Relaxed structures: Fm-3m NaF(100) on I4/mmm Sr4As2O(001)

9 cells of NaF(100) on 4 of Sr4As2O(001), with [01-1] along [010]; the film is strained by +0.4% and +0.4% in the plane and +0.1% along its normal. The learned potential PET-MAD placed the film on the substrate, for up to three pairs of terminations. DFT then relaxed up to 6 Å on each side of the interface, with the rest of the substrate held and the rest of the film rigid, and the same atoms of each slab alone.

The interface (24 As, 72 F, 72 Na, 12 O and 48 Sr atoms), relaxed in r2SCAN+rVV10:
228
Lattice="9.6777 0 0 0 9.6777 0 0 0 53.76" pbc="T T F"
Sr 0.001 0.007 6.524
Sr 4.84 0.007 6.524
Sr 0.001 4.846 6.524
Sr 4.84 4.846 6.524
As 2.416 2.415 7.057
As 7.254 2.415 7.057
As 2.416 7.254 7.057
As 7.254 7.254 7.057
O 0 4.838 9.128
O 4.838 4.838 9.128
O 0 9.676 9.128
O 4.838 9.676 9.128
Sr 2.418 0 9.254
Sr 7.257 0 9.254
Sr 4.836 2.42 9.256
Sr 9.675 2.42 9.256
Sr 2.418 4.838 9.254
Sr 7.257 4.838 9.254
Sr 4.836 7.259 9.256
Sr 9.675 7.259 9.256
As 2.419 2.419 11.513
As 7.258 2.419 11.513
As 2.419 7.258 11.513
As 7.258 7.258 11.513
Sr 0 0 12.122
Sr 4.839 0 12.122
Sr 0 4.839 12.122
Sr 4.839 4.839 12.122
Sr 2.419 2.419 14.625
Sr 7.258 2.419 14.625
Sr 2.419 7.258 14.625
Sr 7.258 7.258 14.625
As 0 0 15.234
As 4.839 0 15.234
As 0 4.839 15.234
As 4.839 4.839 15.234
Sr 2.419 0 17.449
Sr 7.258 0 17.449
Sr 0 2.419 17.449
O 2.419 2.419 17.449
Sr 4.839 2.419 17.449
O 7.258 2.419 17.449
Sr 2.419 4.839 17.449
Sr 7.258 4.839 17.449
Sr 0 7.258 17.449
O 2.419 7.258 17.449
Sr 4.839 7.258 17.449
O 7.258 7.258 17.449
As 0 0 19.664
As 4.839 0 19.664
As 0 4.839 19.664
As 4.839 4.839 19.664
Sr 2.419 2.419 20.273
Sr 7.258 2.419 20.273
Sr 2.419 7.258 20.273
Sr 7.258 7.258 20.273
Sr 0 0 22.776
Sr 4.839 0 22.776
Sr 0 4.839 22.776
Sr 4.839 4.839 22.776
As 2.419 2.419 23.385
As 7.258 2.419 23.385
As 2.419 7.258 23.385
As 7.258 7.258 23.385
Sr 7.258 0.019 25.574
Sr 7.258 4.822 25.571
Sr 0.017 7.259 25.572
Sr 4.821 7.259 25.572
Sr 2.419 0.018 25.666
Sr 0.017 2.421 25.674
Sr 4.822 2.421 25.67
Sr 2.419 4.822 25.676
O 4.843 4.845 25.682
O 9.672 4.845 25.685
O 4.843 9.674 25.679
O 9.673 9.674 25.682
As 7.257 7.26 27.727
As 2.421 2.416 27.91
As 7.257 2.422 27.877
As 2.419 7.261 27.877
Sr 4.926 4.924 28.359
Sr 9.588 4.928 28.36
Sr 4.915 9.597 28.353
Sr 9.6 9.596 28.356
Na 7.249 7.28 30.668
F 5.486 9.042 30.75
F 5.487 5.517 30.754
F 9.01 5.518 30.756
F 9.011 9.041 30.752
Na 7.248 0.988 30.956
Na 7.249 3.908 30.979
Na 0.947 7.279 30.973
Na 3.866 7.279 30.964
Na 0.896 0.935 31.325
Na 3.917 0.936 31.316
F 5.561 2.448 31.305
F 8.933 2.448 31.31
Na 0.895 3.958 31.337
Na 3.918 3.957 31.331
F 2.406 5.596 31.312
F 2.406 8.968 31.302
F 2.406 2.447 31.56
F 7.247 7.284 33.147
F 7.246 0.794 33.39
F 7.246 4.098 33.393
Na 5.636 5.675 33.358
Na 8.856 5.675 33.361
F 0.756 7.284 33.392
F 4.059 7.284 33.39
Na 5.636 8.895 33.351
Na 8.856 8.895 33.355
Na 5.651 2.444 33.506
Na 8.841 2.444 33.509
Na 2.408 5.69 33.511
Na 2.408 8.88 33.504
F 0.771 0.809 33.563
F 4.044 0.809 33.559
F 0.771 4.082 33.568
F 4.044 4.082 33.566
Na 2.408 2.445 33.675
Na 7.247 0.817 35.739
Na 7.247 4.075 35.74
F 5.653 5.692 35.727
F 8.84 5.692 35.728
Na 0.779 7.286 35.739
Na 4.037 7.286 35.739
Na 7.246 7.286 35.724
F 5.653 8.879 35.726
F 8.841 8.879 35.727
Na 0.778 0.816 35.795
Na 4.039 0.816 35.793
F 2.408 2.446 35.848
F 5.652 2.446 35.777
F 8.842 2.446 35.778
Na 0.778 4.077 35.797
Na 4.038 4.076 35.796
F 2.408 5.691 35.779
F 2.408 8.88 35.776
F 0.795 0.834 38.055
F 4.021 0.834 38.055
F 7.247 0.834 38.055
Na 2.408 2.447 38.055
Na 5.634 2.447 38.055
Na 8.86 2.447 38.055
F 0.795 4.06 38.055
F 4.021 4.06 38.055
F 7.247 4.06 38.055
Na 2.408 5.673 38.055
Na 5.634 5.673 38.055
Na 8.86 5.673 38.055
F 0.795 7.286 38.055
F 4.021 7.286 38.055
F 7.247 7.286 38.055
Na 2.408 8.899 38.055
Na 5.634 8.899 38.055
Na 8.86 8.899 38.055
Na 0.795 0.834 40.331
Na 4.021 0.834 40.331
Na 7.247 0.834 40.331
F 2.408 2.447 40.331
F 5.634 2.447 40.331
F 8.86 2.447 40.331
Na 0.795 4.06 40.331
Na 4.021 4.06 40.331
Na 7.247 4.06 40.331
F 2.408 5.673 40.331
F 5.634 5.673 40.331
F 8.86 5.673 40.331
Na 0.795 7.286 40.331
Na 4.021 7.286 40.331
Na 7.247 7.286 40.331
F 2.408 8.899 40.331
F 5.634 8.899 40.331
F 8.86 8.899 40.331
F 0.795 0.834 42.606
F 4.021 0.834 42.606
F 7.247 0.834 42.606
Na 2.408 2.447 42.606
Na 5.634 2.447 42.606
Na 8.86 2.447 42.606
F 0.795 4.06 42.606
F 4.021 4.06 42.606
F 7.247 4.06 42.606
Na 2.408 5.673 42.606
Na 5.634 5.673 42.606
Na 8.86 5.673 42.606
F 0.795 7.286 42.606
F 4.021 7.286 42.606
F 7.247 7.286 42.606
Na 2.408 8.899 42.606
Na 5.634 8.899 42.606
Na 8.86 8.899 42.606
Na 0.801 0.837 44.898
Na 4.027 0.837 44.898
Na 7.253 0.837 44.898
F 2.416 2.45 44.893
F 5.641 2.45 44.893
F 8.867 2.45 44.893
Na 0.801 4.063 44.898
Na 4.027 4.063 44.898
Na 7.253 4.063 44.898
F 2.416 5.676 44.893
F 5.641 5.676 44.893
F 8.867 5.676 44.893
Na 0.801 7.289 44.898
Na 4.027 7.289 44.898
Na 7.253 7.289 44.898
F 2.416 8.902 44.893
F 5.641 8.902 44.893
F 8.867 8.902 44.893
F 0.797 0.832 47.206
F 4.023 0.832 47.206
F 7.249 0.832 47.206
Na 2.409 2.444 47.17
Na 5.635 2.444 47.17
Na 8.861 2.444 47.17
F 0.797 4.058 47.206
F 4.023 4.058 47.206
F 7.249 4.058 47.206
Na 2.409 5.67 47.17
Na 5.635 5.67 47.17
Na 8.861 5.67 47.17
F 0.797 7.284 47.206
F 4.023 7.284 47.206
F 7.249 7.284 47.206
Na 2.409 8.896 47.17
Na 5.635 8.896 47.17
Na 8.861 8.896 47.17

The strained slab of Fm-3m NaF(100) alone (72 F and 72 Na atoms), relaxed in r2SCAN+rVV10:
144
Lattice="9.6777 0 0 0 9.6777 0 0 0 30.24" pbc="T T F"
Na 0.793 0.836 7.133
Na 4.02 0.835 7.133
Na 7.245 0.836 7.133
F 2.407 2.448 7.116
F 5.633 2.449 7.117
F 8.858 2.449 7.117
Na 0.793 4.061 7.133
Na 4.02 4.061 7.132
Na 7.244 4.061 7.134
F 2.407 5.674 7.117
F 5.632 5.675 7.116
F 8.858 5.674 7.117
Na 0.793 7.286 7.133
Na 4.019 7.287 7.134
Na 7.245 7.287 7.133
F 2.407 8.899 7.116
F 5.632 8.901 7.117
F 8.858 8.9 7.116
F 0.794 0.838 9.414
F 4.019 0.837 9.415
F 7.245 0.838 9.415
Na 5.631 2.449 9.412
Na 2.406 2.451 9.411
Na 8.857 2.451 9.412
F 0.793 4.064 9.415
F 4.019 4.063 9.415
F 7.244 4.064 9.416
Na 2.405 5.676 9.412
Na 5.631 5.677 9.411
Na 8.857 5.676 9.412
F 0.793 7.289 9.414
F 4.018 7.289 9.416
F 7.244 7.289 9.415
Na 2.406 8.903 9.409
Na 5.632 8.9 9.411
Na 8.857 8.901 9.412
Na 0.793 0.837 11.703
Na 4.019 0.837 11.704
Na 7.245 0.839 11.703
F 2.407 2.452 11.703
F 5.632 2.452 11.703
F 8.859 2.452 11.703
Na 0.795 4.064 11.705
Na 4.019 4.065 11.702
Na 7.244 4.066 11.704
F 2.407 5.677 11.703
F 5.632 5.678 11.703
F 8.859 5.678 11.703
Na 0.794 7.289 11.702
Na 4.019 7.29 11.703
Na 7.245 7.29 11.703
F 2.407 8.903 11.703
F 5.633 8.903 11.703
F 8.859 8.903 11.702
F 0.794 0.839 13.99
F 4.02 0.839 13.99
F 7.246 0.839 13.99
Na 2.407 2.452 13.99
Na 5.633 2.452 13.99
Na 8.859 2.452 13.99
F 0.794 4.065 13.99
F 4.02 4.065 13.99
F 7.246 4.065 13.99
Na 2.407 5.678 13.99
Na 5.633 5.678 13.99
Na 8.859 5.678 13.99
F 0.794 7.291 13.99
F 4.02 7.291 13.99
F 7.246 7.291 13.99
Na 2.407 8.904 13.99
Na 5.633 8.904 13.99
Na 8.859 8.904 13.99
Na 0.794 0.839 16.266
Na 4.02 0.839 16.266
Na 7.246 0.839 16.266
F 2.407 2.452 16.266
F 5.633 2.452 16.266
F 8.859 2.452 16.266
Na 0.794 4.065 16.266
Na 4.02 4.065 16.266
Na 7.246 4.065 16.266
F 2.407 5.678 16.266
F 5.633 5.678 16.266
F 8.859 5.678 16.266
Na 0.794 7.291 16.266
Na 4.02 7.291 16.266
Na 7.246 7.291 16.266
F 2.407 8.904 16.266
F 5.633 8.904 16.266
F 8.859 8.904 16.266
F 0.794 0.839 18.542
F 4.02 0.839 18.542
F 7.246 0.839 18.542
Na 2.407 2.452 18.542
Na 5.633 2.452 18.542
Na 8.859 2.452 18.542
F 0.794 4.065 18.542
F 4.02 4.065 18.542
F 7.246 4.065 18.542
Na 2.407 5.678 18.542
Na 5.633 5.678 18.542
Na 8.859 5.678 18.542
F 0.794 7.291 18.542
F 4.02 7.291 18.542
F 7.246 7.291 18.542
Na 2.407 8.904 18.542
Na 5.633 8.904 18.542
Na 8.859 8.904 18.542
Na 0.8 0.842 20.833
Na 4.026 0.842 20.833
Na 7.252 0.842 20.833
F 2.414 2.455 20.828
F 5.64 2.455 20.828
F 8.866 2.455 20.828
Na 0.8 4.068 20.833
Na 4.026 4.068 20.833
Na 7.252 4.068 20.833
F 2.414 5.681 20.828
F 5.64 5.681 20.828
F 8.866 5.681 20.828
Na 0.8 7.294 20.833
Na 4.026 7.294 20.833
Na 7.252 7.294 20.833
F 2.414 8.907 20.828
F 5.64 8.907 20.828
F 8.866 8.907 20.828
F 0.796 0.837 23.141
F 4.022 0.837 23.141
F 7.248 0.837 23.141
Na 2.408 2.449 23.106
Na 5.633 2.449 23.106
Na 8.859 2.449 23.106
F 0.796 4.063 23.141
F 4.022 4.063 23.141
F 7.248 4.063 23.141
Na 2.408 5.675 23.106
Na 5.633 5.675 23.106
Na 8.859 5.675 23.106
F 0.796 7.289 23.141
F 4.022 7.289 23.141
F 7.248 7.289 23.141
Na 2.408 8.901 23.106
Na 5.633 8.901 23.106
Na 8.859 8.901 23.106
